Relaxed point defects in MgSe (Fm-3m)

Each is one defect in a periodic cell, named by the atoms that it adds and removes. Nearby atoms may have rearranged, and its site needn't be the most stable one. Unless it was free, the lattice is the bulk crystal's, which may come from another functional.

In in place of one Mg atom (InMg26Se27, charge -1), loosely relaxed in r2SCAN:
54
Lattice="-8.2086 0 8.2086 0 8.2086 8.2086 -8.2086 8.2086 0" pbc="T T T"
Mg -2.727 2.73 0.004
Se -2.751 2.746 2.746
Mg -0.006 2.729 2.723
Se -5.473 5.469 2.723
Se -8.214 8.207 2.924
Mg -8.198 2.727 5.472
Se -5.456 2.744 5.453
Mg -10.934 5.476 5.478
Se -8.204 5.462 5.459
Mg -5.472 5.479 5.465
Se -2.731 5.469 5.468
Mg -13.684 8.208 5.477
Se -10.941 8.208 5.467
Mg -8.207 8.208 5.506
Se -5.461 8.209 5.453
Mg -10.934 10.941 5.479
Mg -5.471 10.938 5.47
Se -8.202 10.953 5.461
Mg -5.476 2.724 8.194
Se -8.203 2.929 8.201
Se -10.95 5.465 8.209
Mg -8.207 5.511 8.204
Se -5.465 5.459 8.197
In -16.407 8.205 8.2
Se -13.495 8.209 8.198
Mg -10.916 8.21 8.203
Se -8.213 8.211 8.207
Mg -5.505 8.208 8.204
Se -2.916 8.206 8.209
Mg -8.208 10.909 8.205
Se -10.948 10.952 8.209
Se -5.465 10.958 8.201
Se -8.208 13.487 8.203
Mg -10.934 13.688 8.211
Mg -10.943 5.48 10.938
Mg -5.48 5.478 10.931
Mg -13.686 8.206 10.927
Se -10.949 8.207 10.948
Mg -8.207 8.21 10.906
Se -5.474 8.212 10.946
Mg -2.731 8.209 10.936
Se -13.678 10.947 10.937
Mg -10.937 10.936 10.939
Mg -5.481 10.943 10.932
Se -8.209 10.953 10.947
Mg -8.211 13.686 10.932
Se -8.214 5.468 10.95
Se -10.956 13.671 10.953
Se -8.198 8.207 13.484
Mg -10.933 8.208 13.684
Se -10.938 10.946 13.681
Mg -16.407 13.69 13.687
Se -13.663 13.672 13.663
Mg -13.688 13.693 16.404

In in place of one Mg atom (InMg63Se64, charge +1), relaxed in r2SCAN:
128
Lattice="-10.9448 0 10.9448 0 10.9448 10.9448 -10.9448 10.9448 0" pbc="T T T"
In 0 -0.001 0
Mg -2.766 2.765 -0.002
Mg -5.472 5.472 0
Mg -8.179 8.179 0.002
Mg -5.475 2.738 2.74
Se -2.73 2.73 2.731
Mg -8.204 5.467 2.741
Se -5.471 5.471 2.734
Mg -2.739 5.474 2.74
Se -8.211 8.211 2.734
Mg -5.468 8.204 2.74
Se -10.939 10.944 2.741
Mg -2.765 -0.001 2.765
Mg -10.943 8.179 2.766
Mg -8.178 10.944 2.766
Mg -10.943 13.71 2.766
Mg -5.472 -0.001 5.473
Mg -8.205 2.738 5.47
Se -5.472 2.732 5.473
Mg -2.739 2.738 5.475
Mg -10.944 5.472 5.473
Se -8.211 5.471 5.473
Mg -5.472 5.471 5.473
Se -2.733 5.471 5.472
Mg 0 5.472 5.473
Se -10.944 8.215 5.476
Mg -8.204 8.204 5.477
Se -5.472 8.21 5.473
Mg -2.739 8.204 5.469
Se -13.674 10.944 5.475
Mg -10.945 10.944 5.543
Se -8.215 10.944 5.476
Mg -5.472 10.944 5.473
Se -10.944 13.674 5.475
Mg -8.18 -0.001 8.18
Se -8.214 2.73 8.214
Mg -5.47 2.738 8.206
Mg -10.946 2.765 8.179
Se -10.945 5.475 8.215
Mg -8.205 5.474 8.206
Se -5.472 5.471 8.212
Mg -2.74 5.468 8.205
Se -13.679 8.21 8.211
Mg -10.945 8.209 8.21
Se -8.21 8.21 8.211
Mg -5.476 8.204 8.206
Se -2.733 8.211 8.212
Mg -0.001 8.179 8.18
Se -16.415 10.944 8.216
Mg -13.681 10.944 8.209
Se -10.945 10.944 8.225
Mg -8.21 10.944 8.211
Se -5.476 10.944 8.215
Mg -2.766 10.945 8.179
Se -13.679 13.678 8.211
Mg -10.945 13.68 8.21
Se -8.21 13.679 8.211
Se -10.945 16.414 8.215
Se -10.945 2.74 10.945
Se -13.674 5.475 10.945
Mg -10.944 5.541 10.945
Se -8.215 5.474 10.945
Mg -5.472 5.472 10.945
Se -16.414 8.215 10.946
Mg -13.68 8.209 10.945
Se -10.944 8.223 10.945
Mg -8.209 8.209 10.946
Se -5.475 8.215 10.944
Mg -2.765 8.179 10.944
Mg -16.348 10.944 10.945
Se -13.666 10.944 10.945
Mg -10.945 10.944 10.946
Se -8.224 10.944 10.946
Mg -5.542 10.944 10.946
Se -2.741 10.945 10.94
Mg -19.124 13.71 10.947
Se -16.415 13.674 10.946
Mg -13.68 13.68 10.945
Se -10.945 13.665 10.945
Mg -8.21 13.679 10.946
Se -5.475 13.674 10.944
Mg -10.945 16.347 10.945
Se -13.674 16.414 10.945
Se -8.215 16.414 10.946
Se -10.944 19.148 10.946
Se -19.149 10.944 10.95
Se -10.944 5.475 13.675
Se -13.679 8.21 13.68
Mg -10.944 8.209 13.681
Se -8.21 8.21 13.68
Se -16.413 10.944 13.675
Mg -13.679 10.944 13.679
Se -10.944 10.944 13.666
Mg -8.208 10.944 13.682
Se -5.474 10.944 13.675
Se -19.157 13.677 13.678
Mg -16.413 13.684 13.685
Se -13.679 13.679 13.679
Mg -10.944 13.679 13.68
Se -8.21 13.678 13.68
Mg -19.149 16.42 13.685
Se -16.417 16.417 13.679
Mg -13.684 16.414 13.684
Se -10.944 16.414 13.675
Mg -16.419 19.15 13.684
Se -13.675 19.159 13.676
Mg -10.944 10.944 16.348
Se -10.945 8.215 16.415
Se -13.675 10.944 16.414
Se -8.215 10.944 16.416
Mg -19.15 13.684 16.421
Se -16.417 13.678 16.418
Mg -13.684 13.685 16.413
Se -10.945 13.674 16.415
Se -19.156 16.417 16.418
Mg -16.417 16.417 16.418
Se -13.678 16.417 16.417
Mg -19.15 19.15 16.415
Se -16.417 19.156 16.418
Mg -13.684 19.15 16.42
Se -10.95 10.945 19.15
Mg -13.685 16.421 19.15
Mg -16.421 13.685 19.15
Se -13.678 13.678 19.157
Mg -19.15 16.414 19.151
Se -16.418 16.417 19.157
Se -19.159 19.159 19.159
Mg -16.414 19.15 19.151
